Relaxed structures from a DFT study of Si substituting for Al at the Σ3 (112)[1-10] symmetric tilt grain boundary in CsCl-type NiAl

They can include metastable forms and reference structures, such as a clean host or a free molecule. Learned potentials proposed many of the starting structures, and made any amorphous part.

A slab (Al87Ni88Si), relaxed in r2SCAN with the first 24 atoms held:
176
Lattice="8.0999 4.9602 0 -8.0999 4.9602 0 0 0 37.57" pbc="T T F"
Al -3.037 2.486 18.064
Al 1.013 2.486 18.064
Ni -7.087 4.933 18.107
Ni -3.037 4.933 18.107
Ni 1.013 4.933 18.107
Ni 5.063 4.933 18.107
Al -3.037 7.446 18.064
Al 1.013 7.446 18.064
Al -1.012 0.849 19.371
Ni -5.062 3.335 19.375
Ni -1.012 3.335 19.375
Ni 3.038 3.335 19.375
Al -5.062 5.809 19.371
Al -1.012 5.809 19.371
Al 3.038 5.809 19.371
Ni -1.012 8.295 19.375
Ni -7.087 4.955 20.629
Ni -3.037 4.955 20.629
Ni 1.013 4.955 20.629
Ni 5.063 4.955 20.629
Al -3.037 2.508 20.678
Al 1.013 2.507 20.678
Al -3.037 7.468 20.678
Al 1.013 7.468 20.678
Al -3.045 4.121 6.501
Al 1.023 4.125 6.515
Al 5.049 4.125 6.515
Al 1.017 9.082 6.501
Ni 1.015 1.589 6.657
Ni -3.042 6.549 6.657
Ni 1.14 6.586 6.698
Ni 4.932 6.586 6.698
Al -1.041 2.482 7.477
Al 3.037 2.486 7.513
Al -0.986 7.442 7.476
Ni -5.064 4.937 7.621
Ni -1.006 4.995 7.591
Ni 7.077 4.995 7.59
Ni 3.036 5.05 7.628
Si 3.037 7.474 7.582
Al 1.009 0.808 8.838
Ni -3.086 3.279 8.801
Ni 1.003 3.285 8.8
Ni 5.072 3.285 8.8
Al -3.035 5.768 8.838
Ni 1.062 8.239 8.8
Al 0.987 5.755 8.861
Al 5.087 5.755 8.861
Ni -1.009 1.678 9.946
Al -1.025 4.137 9.925
Al 3.037 4.146 9.934
Ni -5.062 6.646 9.946
Ni -1.016 6.638 9.946
Ni 3.038 6.657 9.9
Al -1 9.097 9.925
Al -5.062 4.161 9.965
Al -3.038 2.467 11.136
Al 1.012 2.469 11.134
Ni -7.09 4.937 11.144
Ni -3.035 4.938 11.144
Ni 1.008 4.935 11.149
Ni 5.067 4.935 11.148
Al -3.037 7.429 11.134
Al 1.013 7.427 11.135
Al -1.011 0.827 12.292
Ni -5.062 3.299 12.281
Ni -1.013 3.301 12.276
Ni 3.038 3.304 12.275
Al -5.062 5.791 12.297
Al -1.013 5.787 12.292
Al 3.038 5.789 12.283
Ni -1.011 8.261 12.275
Ni 1.012 1.665 13.482
Al -3.038 4.139 13.466
Al 1.013 4.138 13.466
Al 5.063 4.139 13.466
Ni -3.036 6.625 13.482
Ni 1.015 6.625 13.479
Ni 5.061 6.625 13.479
Al 1.014 9.099 13.466
Al -1.013 2.483 14.643
Al 3.038 2.485 14.643
Ni -5.062 4.969 14.633
Ni -1.012 4.968 14.628
Ni 3.038 4.968 14.626
Ni 7.089 4.967 14.628
Al -1.011 7.444 14.643
Al 3.038 7.443 14.645
Al 1.012 0.83 15.807
Ni -3.036 3.326 15.789
Ni 1.012 3.326 15.789
Ni 5.064 3.326 15.789
Al -3.037 5.791 15.807
Al 1.013 5.79 15.805
Al 5.063 5.79 15.805
Ni 1.013 8.287 15.789
Ni -1.013 1.651 17.018
Al -5.062 4.14 16.986
Al -1.012 4.141 16.985
Al 3.038 4.141 16.984
Ni -5.062 6.611 17.017
Ni -1.012 6.611 17.018
Ni 3.038 6.611 17.018
Al -1.012 9.101 16.985
Ni -1.012 1.668 21.723
Ni -5.062 6.629 21.723
Ni -1.012 6.629 21.723
Ni 3.038 6.628 21.723
Al -5.062 4.16 21.757
Al -1.012 4.16 21.757
Al 3.038 4.16 21.757
Al -1.012 9.12 21.757
Al 1.013 0.85 22.933
Al -3.037 5.81 22.933
Al 1.013 5.81 22.933
Al 5.063 5.81 22.933
Ni -3.037 3.346 22.957
Ni 1.013 3.346 22.957
Ni 5.063 3.346 22.957
Ni 1.013 8.306 22.957
Al -1.012 2.503 24.09
Al 3.038 2.503 24.09
Ni -5.062 4.99 24.106
Ni -1.012 4.99 24.106
Ni 3.038 4.99 24.106
Ni 7.088 4.99 24.106
Al -1.012 7.463 24.09
Al 3.038 7.463 24.09
Ni 1.013 1.688 25.272
Al -3.037 4.168 25.287
Al 1.013 4.168 25.287
Al 5.063 4.168 25.287
Ni -3.037 6.649 25.272
Ni 1.013 6.649 25.272
Ni 5.063 6.649 25.272
Al 1.013 9.128 25.287
Al -1.012 0.848 26.434
Ni -5.062 3.313 26.431
Ni -1.012 3.313 26.431
Ni 3.038 3.313 26.431
Al -5.062 5.808 26.434
Al -1.012 5.808 26.434
Al 3.038 5.808 26.434
Ni -1.012 8.274 26.431
Al -3.037 2.521 27.634
Al 1.013 2.521 27.634
Ni -7.087 5.018 27.626
Ni -3.037 5.018 27.626
Ni 1.013 5.018 27.626
Ni 5.063 5.018 27.626
Al -3.037 7.481 27.634
Al 1.013 7.481 27.634
Al -5.063 4.144 28.73
Al -1.013 4.144 28.73
Al 3.037 4.144 28.73
Al -1.013 9.104 28.73
Ni -1.012 1.665 28.764
Ni -5.062 6.625 28.764
Ni -1.012 6.625 28.764
Ni 3.038 6.625 28.764
Ni -3.039 3.359 29.966
Ni 1.011 3.359 29.966
Ni 5.061 3.359 29.966
Ni 1.011 8.319 29.966
Al 1.012 0.857 30.068
Al -3.038 5.817 30.068
Al 1.012 5.817 30.068
Al 5.062 5.817 30.068
Ni -5.063 4.914 30.917
Ni -1.013 4.914 30.917
Ni 3.037 4.914 30.917
Ni 7.087 4.914 30.917
Al -1.013 2.482 31.067
Al 3.037 2.482 31.067
Al -1.013 7.443 31.067
Al 3.037 7.442 31.067

A slab (Al87Ni88Si), relaxed in r2SCAN with the first 24 atoms held:
176
Lattice="8.0999 4.9602 0 -8.0999 4.9602 0 0 0 37.57" pbc="T T F"
Al -3.037 2.486 18.064
Al 1.013 2.486 18.064
Ni -7.087 4.933 18.107
Ni -3.037 4.933 18.107
Ni 1.013 4.933 18.107
Ni 5.063 4.933 18.107
Al -3.037 7.446 18.064
Al 1.013 7.446 18.064
Al -1.012 0.849 19.371
Ni -5.062 3.335 19.375
Ni -1.012 3.335 19.375
Ni 3.038 3.335 19.375
Al -5.062 5.809 19.371
Al -1.012 5.809 19.371
Al 3.038 5.809 19.371
Ni -1.012 8.295 19.375
Ni -7.087 4.955 20.629
Ni -3.037 4.955 20.629
Ni 1.013 4.955 20.629
Ni 5.063 4.955 20.629
Al -3.037 2.508 20.678
Al 1.013 2.507 20.678
Al -3.037 7.468 20.678
Al 1.013 7.468 20.678
Al -3.04 4.104 6.503
Al 1.01 4.104 6.503
Al 5.06 4.104 6.503
Al 1.01 9.064 6.503
Ni 1.011 1.575 6.651
Ni -3.039 6.535 6.651
Ni 1.011 6.535 6.651
Ni 5.061 6.535 6.651
Al -1.014 2.48 7.501
Al 3.036 2.48 7.501
Al -1.014 7.44 7.501
Al 3.036 7.441 7.501
Ni -5.065 4.982 7.604
Ni -1.015 4.982 7.604
Ni 3.035 4.982 7.604
Ni 7.085 4.982 7.604
Al 1.011 0.807 8.839
Ni -3.038 3.287 8.805
Ni 1.012 3.287 8.805
Ni 5.062 3.287 8.805
Al -3.038 5.768 8.839
Al 1.011 5.767 8.839
Al 5.061 5.768 8.839
Ni 1.012 8.248 8.805
Ni -1.013 1.683 9.946
Al -5.063 4.147 9.935
Al -1.013 4.147 9.935
Al 3.037 4.147 9.935
Ni -5.063 6.643 9.946
Ni -1.013 6.643 9.946
Ni 3.037 6.643 9.946
Al -1.013 9.107 9.935
Al -3.038 2.473 11.135
Al 1.012 2.473 11.135
Ni -7.088 4.943 11.144
Ni -3.038 4.943 11.144
Ni 1.012 4.943 11.144
Ni 5.062 4.943 11.144
Al -3.038 7.433 11.135
Al 1.012 7.433 11.135
Al -1.012 0.83 12.292
Ni -5.063 3.303 12.279
Ni -1.013 3.303 12.279
Ni 3.037 3.303 12.279
Al -5.062 5.79 12.292
Al -1.012 5.79 12.292
Al 3.038 5.79 12.292
Ni -1.013 8.263 12.279
Ni 1.013 1.665 13.481
Al -3.037 4.14 13.465
Al 1.013 4.14 13.465
Al 5.063 4.14 13.465
Ni -3.037 6.626 13.481
Ni 1.013 6.626 13.481
Ni 5.063 6.626 13.481
Al 1.013 9.1 13.465
Al -1.012 2.484 14.644
Al 3.038 2.484 14.644
Ni -5.062 4.968 14.628
Ni -1.012 4.968 14.627
Ni 3.038 4.968 14.628
Ni 7.088 4.968 14.627
Al -1.012 7.444 14.644
Al 3.038 7.444 14.644
Al 1.013 0.831 15.806
Ni -3.037 3.326 15.789
Ni 1.013 3.326 15.789
Ni 5.063 3.327 15.789
Al -3.037 5.791 15.806
Al 1.013 5.791 15.806
Al 5.063 5.791 15.806
Ni 1.013 8.287 15.789
Ni -1.012 1.651 17.018
Al -5.062 4.141 16.985
Al -1.012 4.141 16.985
Al 3.038 4.141 16.985
Ni -5.062 6.611 17.017
Ni -1.012 6.611 17.017
Ni 3.038 6.611 17.017
Al -1.012 9.101 16.985
Ni -1.012 1.67 21.721
Ni -5.062 6.628 21.722
Ni -1.012 6.631 21.727
Ni 3.039 6.628 21.722
Al -5.063 4.159 21.758
Al -1.012 4.162 21.757
Al 3.039 4.159 21.758
Al -1.012 9.12 21.758
Al 1.013 0.849 22.932
Al -3.038 5.81 22.934
Al 1.015 5.81 22.934
Al 5.064 5.809 22.932
Ni -3.037 3.348 22.954
Ni 1.014 3.348 22.954
Ni 5.066 3.345 22.959
Ni 1.011 8.305 22.959
Al -1.011 2.509 24.087
Al 3.038 2.499 24.088
Ni -5.066 4.985 24.108
Ni -1.011 4.997 24.107
Ni 3.043 4.985 24.108
Ni 7.089 4.991 24.105
Al -1.012 7.468 24.105
Al 3.039 7.46 24.088
Ni 1.012 1.685 25.268
Al -3.037 4.166 25.286
Al 1.014 4.166 25.286
Al 5.066 4.165 25.289
Ni -3.04 6.644 25.273
Ni 1.018 6.644 25.272
Ni 5.065 6.645 25.268
Al 1.012 9.125 25.289
Al -1.011 0.861 26.411
Ni -5.059 3.301 26.427
Ni -1.012 3.316 26.438
Ni 3.036 3.301 26.427
Al -5.078 5.794 26.437
Al -1.012 5.812 26.437
Al 3.055 5.794 26.437
Ni -1.011 8.297 26.489
Al -3.035 2.515 27.633
Al 1.012 2.515 27.633
Ni -3.04 5.013 27.622
Ni 1.018 5.013 27.622
Al -3.05 7.466 27.619
Al 1.027 7.466 27.619
Ni -7.15 4.992 27.658
Ni 5.128 4.993 27.658
Ni -1.011 1.61 28.747
Al -5.071 4.149 28.723
Al 3.048 4.149 28.723
Al -1.012 4.151 28.728
Si -1.012 9.091 28.698
Ni -5.062 6.627 28.756
Ni 3.039 6.628 28.756
Ni -1.011 6.694 28.759
Ni 5.114 3.395 29.918
Ni 0.96 8.355 29.918
Ni -3.044 3.374 29.959
Ni 1.019 3.374 29.959
Al 1.037 0.892 30.089
Al -3.027 5.835 30.056
Al 1.004 5.835 30.056
Al 5.039 5.853 30.089
Ni 7.088 4.896 30.796
Ni -5.051 4.934 30.907
Ni -1.012 4.925 30.911
Ni 3.027 4.934 30.907
Al -1.012 2.491 31.036
Al 3.073 2.511 31.05
Al -1.012 7.442 31.097
Al 3.002 7.471 31.05
